Relaxed point defects in CuC2N3 (Cmcm)

Each is one defect in a periodic cell, named by the atoms that it adds and removes. Nearby atoms may have rearranged, and its site needn't be the most stable one. Unless it was free, the lattice is the bulk crystal's, which may come from another functional.

One interstitial Zn atom (C36Cu18N54Zn, charge +1, atomic moments summing to 0.7 μB), relaxed in r2SCAN+rVV10:
109
Lattice="5.0557 -8.6858 0 -5.0557 -8.6858 0 0 0 -15.6106" pbc="T T T"
Cu 0.036 -11.424 -15.587
Cu -1.666 -8.71 -15.567
Zn 3.357 -7.158 -15.551
Cu -0.099 -5.809 -15.592
Cu 1.6 -8.861 -15.5
Cu -3.27 -5.781 -15.533
Cu 0.072 -0.158 -15.486
N -1.697 -14.028 -14.455
N 3.345 -10.907 -14.041
N -3.429 -10.812 -13.954
N -0.022 -5.087 -13.95
N 0.178 -16.748 -13.862
N 1.689 -13.75 -13.891
N 0 -10.812 -13.898
N 1.479 -8.093 -13.874
N -1.69 -7.976 -13.927
C -1.706 -13.692 -13.31
C 3.346 -10.525 -12.932
C 0.105 -16.347 -12.762
C 1.657 -13.393 -12.774
C -3.397 -10.48 -12.831
C -0.026 -10.483 -12.774
C 1.539 -7.676 -12.778
C -1.7 -7.606 -12.815
C -0.014 -4.715 -12.838
N -1.72 -13.147 -12.171
N 3.344 -9.932 -11.795
N -3.369 -9.927 -11.676
N 1.602 -7.062 -11.657
N -1.714 -7.028 -11.669
N -0.002 -4.14 -11.691
N 0.024 -15.748 -11.634
N 1.61 -12.831 -11.621
N -0.057 -9.933 -11.617
C -1.708 -13.556 -10.957
C 3.355 -10.488 -10.636
C 0.012 -16.317 -10.482
C 1.645 -13.415 -10.477
C -3.363 -10.526 -10.541
C -0.041 -10.533 -10.483
C -1.71 -7.599 -10.518
C 1.639 -7.622 -10.501
C -0.013 -4.718 -10.542
N -1.701 -13.761 -9.802
N 3.363 -10.838 -9.518
N -0.015 -16.694 -9.375
N 1.661 -13.797 -9.369
N -3.344 -10.928 -9.444
N -0.042 -10.938 -9.386
N -1.71 -7.965 -9.405
N 1.685 -7.989 -9.391
N -0.017 -5.093 -9.432
Cu -1.691 -14.33 -8.08
Cu 3.373 -11.539 -7.867
Cu -0.014 -11.659 -7.758
Cu -1.71 -8.667 -7.752
Cu 1.695 -8.718 -7.757
Cu -0.006 -5.832 -7.793
Cu 1.697 -2.943 -7.806
Cu -3.37 -5.857 -7.732
Cu -0.001 -0.052 -7.74
N 3.38 -6.344 -6.403
N -1.665 -3.591 -6.228
N 1.665 -3.602 -6.153
N 0.065 -12.315 -6.104
N -1.683 -9.414 -6.117
N 1.713 -9.417 -6.114
N -3.382 -6.562 -6.078
N 0.025 -6.548 -6.143
N 0.014 -0.74 -6.093
C 3.391 -6.698 -5.285
C -1.657 -3.987 -5.125
C 0.116 -12.65 -4.987
C -1.667 -9.793 -5.01
C 1.732 -9.778 -5.001
C -3.367 -6.922 -4.963
C 0.028 -6.915 -5.03
C 1.633 -3.954 -5.04
C 0.007 -1.1 -4.98
N 3.408 -7.237 -4.117
N -1.644 -4.584 -3.987
N -1.647 -10.377 -3.862
N 1.77 -10.358 -3.856
N 0.045 -7.485 -3.878
N 1.572 -4.51 -3.881
N 0.208 -13.189 -3.821
N -3.36 -7.487 -3.808
N -0.007 -1.679 -3.835
C 3.395 -6.674 -2.972
C -1.667 -4.036 -2.828
C 0.093 -12.617 -2.693
C -1.66 -9.8 -2.714
C 1.687 -9.826 -2.696
C -3.338 -6.902 -2.665
C 0.007 -6.905 -2.733
C 1.644 -3.941 -2.748
C 0.038 -1.142 -2.675
N 3.388 -6.312 -1.841
N -1.685 -3.7 -1.705
N -0.056 -12.295 -1.564
N 1.607 -9.53 -1.563
N -1.666 -9.446 -1.596
N -3.319 -6.52 -1.557
N -0.02 -6.528 -1.623
N 1.76 -3.623 -1.614
N 0.093 -0.838 -1.542
Cu -1.68 -13.233 -0.637
Cu -3.435 -11.439 -0.023
Cu -1.715 -3.015 -0.045

One interstitial Li atom (C36Cu18LiN54, charge +1), relaxed in r2SCAN+rVV10:
109
Lattice="5.0557 -8.6858 0 -5.0557 -8.6858 0 0 0 -15.6106" pbc="T T T"
Cu -3.411 -11.446 -15.554
Cu -4.84 -8.943 -15.577
Cu 1.459 -8.943 -15.586
Cu 0.038 -11.447 -15.55
Cu -1.687 -8.626 -15.523
Li 3.365 -6.975 -14.998
N -1.692 -13.727 -14.102
N 3.365 -10.909 -14.061
N 1.711 -7.997 -14.059
N -0.04 -16.682 -14.05
N 1.732 -13.769 -13.967
N -0.061 -5.083 -13.972
N -3.439 -10.737 -13.909
N 0.059 -10.737 -13.904
N -1.69 -7.943 -13.861
C 3.361 -10.523 -12.954
C 0.005 -16.325 -12.925
C -1.694 -13.467 -12.946
C 1.696 -13.391 -12.858
C 1.664 -7.64 -12.934
C -0.03 -4.705 -12.863
C -3.399 -10.439 -12.774
C 0.013 -10.439 -12.77
C -1.692 -7.587 -12.743
N 0.038 -15.756 -11.787
N -1.7 -13.004 -11.758
N 3.356 -9.919 -11.82
N 1.628 -7.07 -11.796
N 1.652 -12.812 -11.713
N 0.005 -4.125 -11.718
N -3.366 -9.91 -11.609
N -0.03 -9.911 -11.605
N -1.695 -7.022 -11.592
C 3.361 -10.477 -10.659
C 0.002 -16.31 -10.624
C -1.693 -13.544 -10.594
C 1.659 -13.386 -10.562
C 1.673 -7.622 -10.633
C 0.01 -4.699 -10.568
C -3.363 -10.521 -10.478
C -0.023 -10.521 -10.474
C -1.69 -7.603 -10.446
N -0.016 -16.658 -9.508
N -1.689 -13.88 -9.468
N 1.653 -13.757 -9.451
N 3.365 -10.827 -9.542
N 1.696 -7.969 -9.517
N 0.025 -5.071 -9.457
N -3.35 -10.928 -9.381
N -0.032 -10.929 -9.377
N -1.687 -7.982 -9.337
Cu 3.37 -11.54 -7.898
Cu 1.646 -14.476 -7.804
Cu 1.735 -8.618 -7.842
Cu 5.008 -8.621 -7.834
Cu 0.041 -5.789 -7.809
Cu -0.02 -11.637 -7.73
Cu -1.683 -8.711 -7.698
Cu 3.37 -5.796 -7.742
Cu 1.701 -2.951 -7.734
N -1.681 -3.586 -6.261
N 1.732 -9.323 -6.191
N -3.392 -6.509 -6.156
N 0.031 -6.51 -6.164
N -0.039 -0.639 -6.183
N 0.022 -12.296 -6.063
N -1.68 -9.445 -6.061
N 1.671 -3.611 -6.068
N 3.375 -6.406 -6.017
C -1.677 -3.977 -5.156
C 1.719 -9.73 -5.093
C 0.024 -6.887 -5.055
C -0.02 -1.047 -5.085
C -3.379 -6.887 -5.047
C 1.652 -3.958 -4.951
C 0.049 -12.642 -4.947
C -1.678 -9.804 -4.947
C 3.378 -6.752 -4.895
N 1.725 -10.346 -3.967
N -1.671 -4.571 -4.017
N -0.015 -1.664 -3.96
N -3.375 -7.466 -3.9
N 0.032 -7.466 -3.908
N 0.116 -13.193 -3.786
N -1.673 -10.368 -3.789
N 1.599 -4.51 -3.791
N 3.386 -7.295 -3.729
C -1.68 -4.014 -2.862
C 1.64 -9.841 -2.792
C -3.343 -6.892 -2.752
C -0.018 -6.892 -2.76
C 0.052 -1.158 -2.785
C -1.68 -9.768 -2.653
C 0.009 -12.655 -2.64
C 3.375 -6.782 -2.557
C 1.689 -3.97 -2.645
N 1.562 -9.563 -1.656
N -1.686 -3.668 -1.741
N -3.314 -6.52 -1.641
N -0.059 -6.52 -1.649
N 0.118 -0.878 -1.648
N -0.118 -12.366 -1.5
N -1.685 -9.382 -1.546
N 1.806 -3.679 -1.503
N 3.368 -6.459 -1.417
Cu -1.684 -13.329 -0.384
Cu -1.689 -2.985 -0.079
Cu -3.218 -5.795 -0.001
Cu -0.16 -5.796 -0.006

One interstitial Li atom (C36Cu18LiN54, charge -1), loosely relaxed in r2SCAN+rVV10:
109
Lattice="5.0557 -8.6858 0 -5.0557 -8.6858 0 0 0 -15.6106" pbc="T T T"
Cu -4.771 -8.555 -15.45
Cu -0.022 -11.355 -15.44
Cu 3.122 -5.951 -15.445
Cu -2.857 -6.573 -15.084
N 0.061 -4.997 -14.255
N 3.277 -10.923 -14.169
N -1.493 -7.711 -14.235
N -3.275 -10.778 -13.987
N 1.404 -8.052 -14.008
N 0.134 -16.588 -13.773
N -1.831 -14.027 -13.759
N 1.795 -13.834 -13.814
N -0.073 -10.924 -13.712
C 0.009 -4.599 -13.153
C 3.272 -10.469 -13.092
C -0.895 -7.597 -13.104
C 0.651 -7.712 -13.041
Li 2.981 -7.634 -12.967
C -3.341 -10.439 -12.866
C -1.804 -13.547 -12.689
C 1.748 -13.448 -12.706
C 0.203 -16.256 -12.646
C -0.073 -10.617 -12.583
N 3.267 -9.789 -11.989
N -1.575 -7.165 -11.982
N -0.035 -4.011 -12.007
N 1.292 -7.196 -11.873
N -3.443 -9.901 -11.707
N -1.781 -12.909 -11.578
N 1.67 -12.865 -11.552
N 0.082 -15.705 -11.495
N -0.091 -10.082 -11.42
C -0.064 -4.614 -10.867
C 3.302 -10.321 -10.81
C -1.552 -7.556 -10.788
C 1.317 -7.603 -10.677
C -3.421 -10.485 -10.567
C -1.77 -13.456 -10.414
C 1.707 -13.434 -10.401
C 0.104 -16.293 -10.349
C -0.054 -10.656 -10.281
N -0.089 -4.999 -9.761
N 3.337 -10.67 -9.694
N -1.698 -7.848 -9.644
N -3.429 -10.87 -9.461
N 1.489 -7.875 -9.535
N -1.75 -13.819 -9.303
N 1.704 -13.793 -9.282
N 0.071 -16.679 -9.247
N -0.029 -11.032 -9.172
Cu -0.083 -5.901 -8.189
Cu 3.385 -11.346 -8.026
Cu -1.7 -8.474 -7.965
Cu 1.569 -8.574 -7.886
Cu 1.599 -2.868 -7.806
Cu 3.325 -5.841 -7.662
Cu -0.003 -11.766 -7.551
Cu -4.958 -8.686 -7.597
Cu -3.316 -5.838 -7.626
N -0.012 -6.446 -6.471
N -1.668 -3.41 -6.388
N -1.703 -9.242 -6.331
N 1.665 -9.323 -6.249
N 1.651 -3.565 -6.157
N 3.375 -6.537 -6.02
N 0.007 -12.421 -5.898
N -3.358 -6.463 -5.933
N 0.067 -0.675 -5.941
C 0.003 -6.777 -5.345
C -1.641 -3.821 -5.289
C -1.69 -9.637 -5.226
C 1.698 -9.701 -5.139
C 1.709 -3.942 -5.049
C 3.4 -6.909 -4.911
C 0.026 -12.748 -4.775
C -3.345 -6.772 -4.799
C 0.067 -1.059 -4.836
N 0.031 -7.344 -4.196
N -1.59 -4.438 -4.166
N -1.696 -10.24 -4.091
N 1.755 -10.286 -3.996
N 1.771 -4.52 -3.904
N 3.443 -7.487 -3.767
N 0.055 -1.648 -3.696
N 0.051 -13.281 -3.607
N -3.304 -7.323 -3.646
C 0.004 -6.809 -3.028
C -1.669 -3.946 -2.982
C -1.597 -9.702 -2.925
C 1.695 -9.721 -2.84
C 1.803 -3.94 -2.758
C 3.354 -6.919 -2.619
C 0.049 -12.626 -2.499
C -3.346 -6.845 -2.452
C 0.101 -1.076 -2.546
N -0.011 -6.505 -1.896
N -1.515 -9.385 -1.8
N -1.723 -3.661 -1.847
N 1.655 -9.362 -1.725
N 1.849 -3.556 -1.652
N 3.28 -6.552 -1.511
N 0.045 -12.141 -1.437
N 0.142 -0.705 -1.436
N -3.364 -6.627 -1.294
Cu 3.263 -11.703 -0.174
Cu -1.255 -8.611 -0.179
Cu 1.303 -8.691 -0.072
Cu -0.032 -6.059 -0.136
Cu -3.184 -11.484 -0.023

One interstitial Li atom (C36Cu18LiN54, charge -3), loosely relaxed in r2SCAN+rVV10:
109
Lattice="5.0557 -8.6858 0 -5.0557 -8.6858 0 0 0 -15.6106" pbc="T T T"
Cu -3.251 -5.918 -15.565
Cu -3.496 -11.197 -15.391
Cu -0.882 -15.184 -15.325
Cu -1.491 -8.831 -15.33
Cu 0.678 -6.469 -15.253
Cu 0.06 -11.184 -15.24
N -0.095 -16.753 -14.438
N 1.442 -8.047 -14.211
N 3.333 -11.045 -14.071
N -1.538 -13.909 -14.001
N 1.698 -13.829 -13.949
N 0.194 -5.244 -13.9
N -1.758 -7.902 -13.782
N -3.626 -10.574 -13.697
N 0.002 -10.627 -13.521
C -4.816 -8.389 -13.243
Li 3.08 -7.23 -13.201
C 3.261 -10.707 -12.954
C 1.077 -8.404 -13.029
C -1.725 -13.437 -12.935
C 1.563 -13.441 -12.854
C -4.017 -9.695 -12.885
C 0.014 -4.818 -12.822
C 0.329 -9.733 -12.694
C -1.842 -7.534 -12.674
N -0.176 -16.232 -12.216
N 1.429 -7.542 -11.991
N -1.98 -12.88 -11.808
N 3.159 -10.129 -11.82
N 1.419 -12.863 -11.719
N -0.244 -4.226 -11.702
N -3.769 -9.685 -11.506
N -1.95 -6.969 -11.522
N 0.007 -9.724 -11.334
C -0.089 -16.488 -10.97
C 3.203 -10.636 -10.653
C 1.389 -7.827 -10.748
C -1.868 -13.406 -10.644
C 1.453 -13.414 -10.566
C -3.59 -10.426 -10.52
C -0.131 -4.767 -10.545
C -1.904 -7.609 -10.409
C -0.086 -10.45 -10.33
N -0.192 -16.456 -9.79
N 1.507 -7.836 -9.569
N -1.831 -13.746 -9.522
N 3.217 -10.946 -9.524
N 1.458 -13.748 -9.443
N -3.458 -10.936 -9.445
N -0.094 -5.12 -9.426
N -1.878 -8.035 -9.319
N -0.168 -10.938 -9.239
Cu -0.089 -17.116 -8.14
Cu 3.271 -11.684 -7.901
Cu 1.547 -8.518 -7.92
Cu 1.411 -14.444 -7.794
Cu -1.732 -14.337 -7.818
Cu -3.287 -11.625 -7.775
Cu -1.726 -8.928 -7.763
Cu 0.097 -5.823 -7.773
Cu -0.135 -11.651 -7.581
N -0.032 -0.515 -6.53
N 1.703 -9.258 -6.299
N -1.694 -3.688 -6.259
N -3.472 -6.422 -6.138
N 0.109 -6.43 -6.072
N 3.381 -6.269 -6.119
N -1.646 -9.418 -6.038
N 1.777 -3.504 -6.044
N 0.003 -12.213 -5.864
C -0.002 -0.969 -5.451
C 1.809 -9.691 -5.216
C -1.643 -4.049 -5.147
C -3.357 -6.812 -5.04
C 3.431 -6.638 -5.005
C -1.599 -9.691 -4.899
C 0.14 -6.769 -4.947
C 1.78 -3.761 -4.894
C 0.058 -12.482 -4.72
N 0.042 -1.624 -4.353
N 1.943 -10.334 -4.116
N -1.601 -4.619 -4
N -3.242 -7.412 -3.912
N 3.472 -7.245 -3.877
N 0.15 -7.338 -3.8
N -1.535 -10.208 -3.729
N 1.78 -4.252 -3.707
N 0.14 -12.982 -3.54
C 0.079 -1.112 -3.175
C 1.872 -9.833 -2.933
C -1.51 -4.006 -2.873
C -3.176 -6.857 -2.755
C 3.634 -6.766 -2.686
C -1.538 -9.623 -2.585
C 0.323 -6.832 -2.622
C 1.786 -3.689 -2.543
C 0.087 -12.41 -2.384
N 0.131 -0.827 -2.044
N 1.833 -9.561 -1.797
N -1.427 -3.582 -1.787
N -3.095 -6.508 -1.641
N 3.792 -6.514 -1.551
N -1.523 -9.284 -1.465
N 0.473 -6.573 -1.488
N 1.783 -3.338 -1.421
N 0.061 -12.049 -1.265
Cu 0.188 -0.402 -0.311
Cu -1.409 -2.832 -0.153
Cu 1.462 -9.061 -0.112

One interstitial Li atom (C36Cu18LiN54, charge -2, atomic moments summing to 0.6 μB), loosely relaxed in r2SCAN+rVV10:
109
Lattice="5.0557 -8.6858 0 -5.0557 -8.6858 0 0 0 -15.6106" pbc="T T T"
Cu -3.052 -11.281 -15.562
Cu -0.062 -11.112 -15.392
Cu -4.593 -8.555 -15.404
Cu -2.806 -6.557 -15.153
Cu 2.553 -6.507 -15.128
N 0.074 -4.857 -14.625
N -1.264 -7.55 -14.468
N 3.299 -10.993 -14.21
N 1.546 -7.9 -14.082
N 1.814 -13.835 -13.856
N -3.187 -10.691 -13.87
N 0.269 -16.6 -13.72
N -1.871 -14.044 -13.687
N -0.031 -10.829 -13.614
C 0.064 -4.617 -13.467
C -0.742 -7.547 -13.233
C 3.301 -10.521 -13.142
C 0.712 -7.635 -13.085
C 1.784 -13.439 -12.751
Li 3.04 -7.838 -12.83
C -3.313 -10.428 -12.736
C 0.292 -16.254 -12.597
C -1.792 -13.578 -12.611
C -0.032 -10.541 -12.481
N 0.054 -4.122 -12.277
N -1.585 -7.329 -12.162
N 3.293 -9.813 -12.051
N 1.344 -7.267 -11.865
N 1.754 -12.852 -11.595
N -3.497 -9.95 -11.56
N -1.693 -12.954 -11.482
N 0.132 -15.709 -11.446
N -0.029 -10.068 -11.291
C -0.031 -4.704 -11.133
C 3.318 -10.327 -10.861
C -1.563 -7.622 -10.945
C 1.29 -7.62 -10.663
C 1.753 -13.417 -10.443
C -3.453 -10.566 -10.44
C 0.133 -16.295 -10.301
C -1.734 -13.515 -10.327
C -0.034 -10.692 -10.182
N -0.101 -5.024 -10.005
N -1.735 -7.832 -9.783
N 3.345 -10.655 -9.74
N 1.378 -7.796 -9.486
N 1.73 -13.768 -9.322
N -3.46 -10.98 -9.345
N 0.067 -16.672 -9.196
N -1.738 -13.879 -9.212
N -0.032 -11.101 -9.083
Cu -0.066 -5.973 -8.436
Cu 3.378 -11.313 -8.064
Cu -1.711 -8.42 -8.09
Cu 1.565 -8.551 -7.871
Cu -3.315 -5.8 -7.662
Cu 1.561 -3.003 -7.709
Cu -0.012 -11.846 -7.467
Cu -4.995 -8.64 -7.532
Cu 3.32 -5.844 -7.54
N -0.026 -6.395 -6.662
N -1.719 -9.185 -6.455
N -1.683 -3.374 -6.427
N 1.7 -9.315 -6.256
N -3.373 -6.428 -5.968
N 1.612 -3.626 -6.038
N 3.356 -6.482 -5.862
N 0.04 -0.634 -5.877
N 0.011 -12.423 -5.787
C -0.004 -6.709 -5.527
C -1.719 -9.577 -5.348
C -1.643 -3.792 -5.331
C 1.716 -9.688 -5.145
C 1.702 -3.954 -4.917
C -3.371 -6.74 -4.835
C 0.032 -1.023 -4.773
C 0.038 -12.717 -4.655
C 3.38 -6.811 -4.735
N 0.038 -7.274 -4.379
N -1.742 -10.184 -4.219
N -1.573 -4.424 -4.222
N 1.772 -10.28 -4.008
N 1.803 -4.49 -3.759
N -3.34 -7.291 -3.683
N 3.438 -7.372 -3.589
N 0.008 -1.62 -3.638
N 0.079 -13.222 -3.477
C -0.024 -6.769 -3.193
C -1.686 -9.678 -3.036
C -1.654 -3.973 -3.022
C 1.649 -9.726 -2.847
C 1.832 -3.874 -2.629
C -3.396 -6.815 -2.487
C 0.079 -1.057 -2.485
C 0.048 -12.55 -2.377
C 3.29 -6.864 -2.412
N -0.064 -6.491 -2.055
N -1.663 -9.413 -1.895
N -1.705 -3.733 -1.878
N 1.547 -9.388 -1.732
N 1.885 -3.436 -1.547
N 0.148 -0.697 -1.373
N 0.019 -12.043 -1.325
N -3.425 -6.592 -1.332
N 3.167 -6.588 -1.279
Cu -1.405 -8.751 -0.221
Cu -0.196 -6.447 -0.195
Cu -1.691 -3.203 -0.159
Cu 1.235 -8.71 -0.081

One interstitial Li atom (C36Cu18LiN54, atomic moments summing to 0.9 μB), loosely relaxed in r2SCAN+rVV10:
109
Lattice="5.0557 -8.6858 0 -5.0557 -8.6858 0 0 0 -15.6106" pbc="T T T"
Cu 3.179 -5.88 -15.463
Cu -0.021 -11.52 -15.402
Cu -4.854 -8.649 -15.412
Cu -2.811 -6.648 -15.096
N 0.063 -4.905 -14.269
N 3.256 -10.914 -14.204
N -1.487 -7.676 -14.2
N -3.267 -10.771 -13.981
N 1.309 -8.093 -14.012
N 1.745 -13.919 -13.852
N 0.106 -16.625 -13.763
N -1.82 -14.021 -13.754
N -0.078 -10.972 -13.71
C 0.005 -4.555 -13.151
C 3.25 -10.476 -13.118
Li 2.97 -7.644 -13.05
C 0.612 -7.721 -13.01
C -0.909 -7.577 -13.045
C -3.337 -10.438 -12.858
C -1.802 -13.549 -12.679
C 1.725 -13.512 -12.75
C 0.182 -16.284 -12.637
C -0.082 -10.642 -12.588
N 3.239 -9.798 -12.017
N -1.623 -7.176 -11.96
N -0.05 -3.998 -11.996
N 1.29 -7.216 -11.881
N -3.444 -9.9 -11.7
N -1.791 -12.918 -11.567
N 1.676 -12.909 -11.609
N 0.073 -15.723 -11.495
N -0.1 -10.083 -11.437
C -0.067 -4.598 -10.856
C 3.285 -10.327 -10.836
C -1.566 -7.568 -10.757
C 1.323 -7.623 -10.679
C -3.426 -10.487 -10.559
C -1.773 -13.461 -10.401
C 1.699 -13.452 -10.443
C 0.099 -16.302 -10.342
C -0.064 -10.65 -10.291
N -0.088 -4.985 -9.752
N 3.327 -10.672 -9.719
N -1.686 -7.866 -9.618
N -3.436 -10.872 -9.454
N 1.5 -7.904 -9.543
N -1.754 -13.822 -9.289
N 1.695 -13.793 -9.319
N 0.073 -16.68 -9.238
N -0.037 -11.022 -9.182
Cu -0.066 -5.803 -8.147
Cu 3.384 -11.345 -8.049
Cu 1.589 -8.593 -7.886
Cu -1.697 -8.502 -7.936
Cu 1.588 -2.879 -7.803
Cu -0.013 -11.753 -7.559
Cu -4.955 -8.69 -7.59
Cu -3.342 -5.802 -7.641
Cu 3.33 -5.833 -7.645
N -0.01 -6.428 -6.462
N -1.669 -3.412 -6.413
N -1.7 -9.253 -6.29
N 1.675 -9.325 -6.241
N 1.65 -3.57 -6.151
N 3.376 -6.542 -6.006
N -0.006 -12.406 -5.906
N -3.362 -6.443 -5.944
N 0.08 -0.683 -5.934
C 0.014 -6.773 -5.342
C -1.635 -3.823 -5.316
C -1.683 -9.634 -5.181
C 1.701 -9.701 -5.131
C 1.719 -3.943 -5.043
C 3.402 -6.918 -4.899
C 0.023 -12.747 -4.788
C -3.341 -6.76 -4.813
C 0.075 -1.065 -4.829
N 0.049 -7.338 -4.19
N -1.575 -4.439 -4.192
N 1.745 -10.283 -3.985
N -1.683 -10.214 -4.032
N 1.797 -4.518 -3.898
N 3.445 -7.497 -3.754
N -3.299 -7.309 -3.656
N 0.066 -1.654 -3.689
N 0.063 -13.294 -3.627
C 0.027 -6.774 -3.039
C -1.66 -3.946 -3.011
C -1.573 -9.659 -2.879
C 1.692 -9.731 -2.827
C 1.815 -3.943 -2.751
C 3.36 -6.923 -2.61
C 0.048 -12.666 -2.507
C -3.326 -6.833 -2.466
C 0.098 -1.089 -2.54
N 0.016 -6.427 -1.919
N -1.716 -3.666 -1.874
N -1.479 -9.314 -1.763
N 1.659 -9.383 -1.708
N 1.846 -3.576 -1.639
N 3.289 -6.547 -1.504
N 0.037 -12.215 -1.43
N 0.126 -0.727 -1.425
N -3.338 -6.593 -1.313
Cu 0.042 -5.733 -0.259
Cu 3.269 -11.689 -0.209
Cu 1.282 -8.724 -0.058
Cu -1.158 -8.505 -0.149
Cu -3.19 -11.517 -0.003

One interstitial Mg atom (C36Cu18MgN54, charge +2), relaxed in r2SCAN+rVV10:
109
Lattice="5.0557 -8.6858 0 -5.0557 -8.6858 0 0 0 -15.6106" pbc="T T T"
Cu -1.682 -14.276 -15.556
Cu -3.242 -11.639 -15.54
Cu -0.131 -11.634 -15.541
Cu -1.689 -8.841 -15.521
Mg 3.367 -9.131 -15.446
Cu -1.694 -3.658 -15.277
N -0.139 -16.757 -14.158
N 1.815 -8.069 -14.164
N 1.825 -13.512 -14.117
N 3.367 -10.785 -14.124
N -0.138 -4.829 -14.127
N -1.681 -13.695 -13.867
N -3.302 -10.871 -13.921
N -0.069 -10.868 -13.921
N -1.689 -8.019 -13.919
C -0.072 -16.47 -13.001
C 1.702 -13.318 -12.957
C 3.364 -10.547 -12.957
C 1.746 -7.784 -13.007
C -0.024 -4.63 -12.967
C -3.326 -10.516 -12.804
C -0.054 -10.514 -12.803
C -1.69 -7.619 -12.815
C -1.687 -13.366 -12.742
N -0.047 -15.989 -11.83
N 1.595 -12.849 -11.782
N 3.358 -10.074 -11.788
N 1.716 -7.302 -11.836
N 0.066 -4.156 -11.792
N -3.362 -9.952 -11.652
N -0.031 -9.95 -11.651
N -1.693 -7.023 -11.678
N -1.696 -12.827 -11.581
C 1.688 -7.818 -10.653
C 0.048 -4.748 -10.652
C -0.012 -16.504 -10.647
C 1.626 -13.441 -10.642
C 3.364 -10.609 -10.621
C -1.691 -13.435 -10.45
C -3.358 -10.532 -10.506
C -0.024 -10.532 -10.505
C -1.689 -7.597 -10.525
N -0.006 -16.811 -9.514
N 1.616 -13.82 -9.536
N 3.366 -10.949 -9.503
N 1.689 -8.125 -9.52
N 0.063 -5.127 -9.546
N -1.689 -13.846 -9.355
N -3.37 -10.905 -9.396
N -0.005 -10.905 -9.395
N -1.685 -7.971 -9.415
Cu 1.634 -14.446 -7.86
Cu 0.056 -5.76 -7.875
Cu 3.371 -11.49 -7.791
Cu -1.686 -8.726 -7.783
Cu 1.677 -8.712 -7.771
Cu 0.012 -0.026 -7.766
Cu 0.005 -11.61 -7.748
Cu 3.369 -5.826 -7.7
Cu 1.679 -2.922 -7.748
N -3.359 -6.408 -6.196
N -0.004 -6.405 -6.211
N 0.022 -12.29 -6.091
N -1.682 -9.425 -6.128
N 1.669 -3.601 -6.092
N -1.682 -3.392 -6.094
N 1.674 -9.279 -6.018
N 3.372 -6.492 -6.043
N 0.021 -0.59 -6.012
C -3.323 -6.775 -5.086
C -0.036 -6.774 -5.102
C 0.032 -12.67 -4.984
C -1.68 -9.801 -5.018
C 1.662 -3.983 -4.986
C -1.68 -3.808 -4.999
C 1.675 -9.596 -4.888
C 3.375 -6.844 -4.929
C 0.02 -0.908 -4.882
N -0.11 -7.345 -3.957
N -1.678 -10.377 -3.869
N -3.237 -7.344 -3.941
N -1.676 -4.441 -3.883
N 0.055 -13.256 -3.839
N 3.38 -7.404 -3.769
N 1.645 -4.57 -3.841
N 1.633 -10.112 -3.706
N 0.064 -1.424 -3.7
C -3.352 -6.895 -2.767
C -0.012 -6.892 -2.783
C 0.016 -12.692 -2.688
C -1.682 -9.825 -2.715
C -1.681 -4.028 -2.673
C 1.677 -4.008 -2.69
C 3.375 -6.812 -2.635
C 1.772 -9.632 -2.539
C -0.083 -0.948 -2.531
N -0.008 -12.349 -1.566
N -1.685 -9.484 -1.59
N -3.447 -6.728 -1.593
N 0.072 -6.725 -1.608
N 1.697 -3.668 -1.566
N 3.372 -6.449 -1.518
N -1.683 -3.867 -1.505
N 1.878 -9.331 -1.39
N -0.195 -0.649 -1.383
Cu -4.233 -7.902 -0.219
Cu 0.856 -7.894 -0.228
Cu -0.05 -5.611 -0.152
Cu 1.728 -14.309 -0.132
